Relaxed structures from a DFT study of CH2NH2 adsorbed on Si-terminated C49-TiSi2(021) (axes a < c < b)

They can include metastable forms and reference structures, such as a clean host or a free molecule. Learned potentials proposed many of the starting structures, and made any amorphous part.

A slab (CH4NSi60Ti30), relaxed in rev-vdW-DF2 with the first 50 atoms held:
96
Lattice="11.7086 0 0 -1.6479 11.592 0 0 0 25" pbc="T T F"
Si 1.822 2.099 6
Si 10.859 4.418 6
Si 8.188 6.736 6
Si 5.517 9.055 6
Si 2.845 11.373 6
Si 8.806 2.053 6.371
Si 6.135 4.371 6.371
Si 3.464 6.689 6.371
Si 0.793 9.008 6.371
Si 9.83 11.326 6.371
Ti 7.108 0.096 7.026
Ti 4.437 2.414 7.026
Ti 1.766 4.732 7.026
Ti -0.906 7.051 7.026
Ti 8.132 9.369 7.026
Ti 11.299 2.226 7.299
Ti 8.627 4.544 7.299
Ti 5.956 6.863 7.299
Ti 3.285 9.181 7.299
Ti 0.614 11.499 7.299
Si 9.6 0.269 7.954
Si 6.929 2.587 7.954
Si 4.258 4.906 7.954
Si 1.586 7.224 7.954
Si -1.085 9.543 7.954
Si 4.876 0.222 8.325
Si 2.205 2.541 8.325
Si -0.466 4.859 8.325
Si 8.571 7.177 8.325
Si 5.9 9.496 8.325
Si 0.732 0.844 9.162
Si 9.77 3.162 9.162
Si 7.098 5.481 9.162
Si 4.427 7.799 9.162
Si 1.756 10.117 9.162
Si 7.717 0.797 9.533
Si 5.045 3.115 9.533
Si 2.374 5.434 9.533
Si -0.297 7.752 9.533
Si 8.74 10.07 9.533
Ti 3.347 1.158 10.188
Ti 0.676 3.477 10.188
Ti 9.713 5.795 10.188
Ti 7.042 8.114 10.188
Ti 4.371 10.432 10.188
Ti 10.209 0.97 10.46
Ti 7.538 3.289 10.46
Ti 4.866 5.607 10.46
Ti 2.195 7.926 10.46
Ti -0.476 10.244 10.46
Si 3.176 3.652 11.14
Si 0.501 5.972 11.136
Si 9.54 8.291 11.134
Si 6.865 10.613 11.139
Si 5.853 1.349 11.165
Si 1.132 1.321 11.496
Si 10.179 3.636 11.508
Si 7.515 5.952 11.503
Si 4.845 8.267 11.488
Si 2.13 10.552 11.476
Si 8.7 1.944 12.33
Si 6.044 4.257 12.329
Si 3.366 6.559 12.308
Si 0.679 8.878 12.33
Si 9.712 11.212 12.316
Si 1.256 4.143 12.817
Si 10.292 6.461 12.809
Si 7.628 8.78 12.803
Si 3.932 1.813 12.874
Si 4.94 11.099 12.859
Ti 11.257 2.169 13.318
Ti 8.585 4.492 13.332
Ti 5.905 6.828 13.293
Ti 3.242 9.06 13.27
Ti 0.511 11.445 13.292
Ti 3.793 4.37 13.61
Ti 1.118 6.687 13.614
Ti 10.159 9.005 13.617
Ti 7.473 11.319 13.621
Ti 6.476 2.094 13.726
Si 2.947 11.442 14.252
Si 2.101 2.448 14.375
Si -0.549 4.767 14.368
Si 8.489 7.08 14.367
Si 5.831 9.352 14.351
Si 8.952 2.162 14.635
Si 6.233 4.593 14.625
Si 3.551 6.783 14.621
Si 0.918 9.145 14.642
Si 9.902 11.423 14.63
N 5.763 1.713 15.85
C 5.242 0.333 15.993
H 4.994 2.386 15.953
H 4.43 11.251 16.23
H 6.459 1.945 16.567
H 4.482 0.243 16.786

A slab (CH4NSi60Ti30), relaxed in rev-vdW-DF2 with the first 50 atoms held:
96
Lattice="11.7086 0 0 -1.6479 11.592 0 0 0 25" pbc="T T F"
Si 1.822 2.099 6
Si 10.859 4.418 6
Si 8.188 6.736 6
Si 5.517 9.055 6
Si 2.845 11.373 6
Si 8.806 2.053 6.371
Si 6.135 4.371 6.371
Si 3.464 6.689 6.371
Si 0.793 9.008 6.371
Si 9.83 11.326 6.371
Ti 7.108 0.096 7.026
Ti 4.437 2.414 7.026
Ti 1.766 4.732 7.026
Ti -0.906 7.051 7.026
Ti 8.132 9.369 7.026
Ti 11.299 2.226 7.299
Ti 8.627 4.544 7.299
Ti 5.956 6.863 7.299
Ti 3.285 9.181 7.299
Ti 0.614 11.499 7.299
Si 9.6 0.269 7.954
Si 6.929 2.587 7.954
Si 4.258 4.906 7.954
Si 1.586 7.224 7.954
Si -1.085 9.543 7.954
Si 4.876 0.222 8.325
Si 2.205 2.541 8.325
Si -0.466 4.859 8.325
Si 8.571 7.177 8.325
Si 5.9 9.496 8.325
Si 0.732 0.844 9.162
Si 9.77 3.162 9.162
Si 7.098 5.481 9.162
Si 4.427 7.799 9.162
Si 1.756 10.117 9.162
Si 7.717 0.797 9.533
Si 5.045 3.115 9.533
Si 2.374 5.434 9.533
Si -0.297 7.752 9.533
Si 8.74 10.07 9.533
Ti 3.347 1.158 10.188
Ti 0.676 3.477 10.188
Ti 9.713 5.795 10.188
Ti 7.042 8.114 10.188
Ti 4.371 10.432 10.188
Ti 10.209 0.97 10.46
Ti 7.538 3.289 10.46
Ti 4.866 5.607 10.46
Ti 2.195 7.926 10.46
Ti -0.476 10.244 10.46
Si 5.839 1.34 11.14
Si 0.504 5.971 11.139
Si 9.537 8.293 11.134
Si 6.865 10.61 11.136
Si 3.183 3.666 11.166
Si 1.109 1.275 11.476
Si 10.173 3.641 11.488
Si 7.507 5.959 11.503
Si 4.838 8.271 11.508
Si 2.172 10.58 11.496
Si 8.691 1.937 12.308
Si 6.035 4.264 12.329
Si 3.371 6.567 12.33
Si 0.696 8.875 12.316
Si 9.718 11.195 12.331
Si 10.29 6.47 12.802
Si 7.62 8.781 12.809
Si 4.949 11.1 12.817
Si 3.912 1.829 12.875
Si 1.255 4.133 12.859
Ti 11.184 2.166 13.27
Ti 8.601 4.488 13.294
Ti 5.911 6.813 13.332
Ti 3.234 9.133 13.318
Ti 0.574 11.39 13.291
Ti 6.463 2.051 13.61
Ti 1.117 6.673 13.621
Ti 10.157 9.008 13.617
Ti 7.487 11.322 13.615
Ti 3.832 4.387 13.729
Si 1.875 2.206 14.255
Si 4.799 0.105 14.374
Si -0.601 4.772 14.351
Si 8.486 7.083 14.367
Si 5.821 9.401 14.368
Si 8.886 2.152 14.621
Si 6.34 4.499 14.625
Si 3.552 6.849 14.635
Si 0.879 9.093 14.63
Si 9.949 11.471 14.642
N 3.553 3.629 15.851
C 2.261 2.917 15.994
H 4.328 2.963 15.957
H 1.474 3.649 16.23
H 3.682 4.352 16.568
H 2.279 2.152 16.789
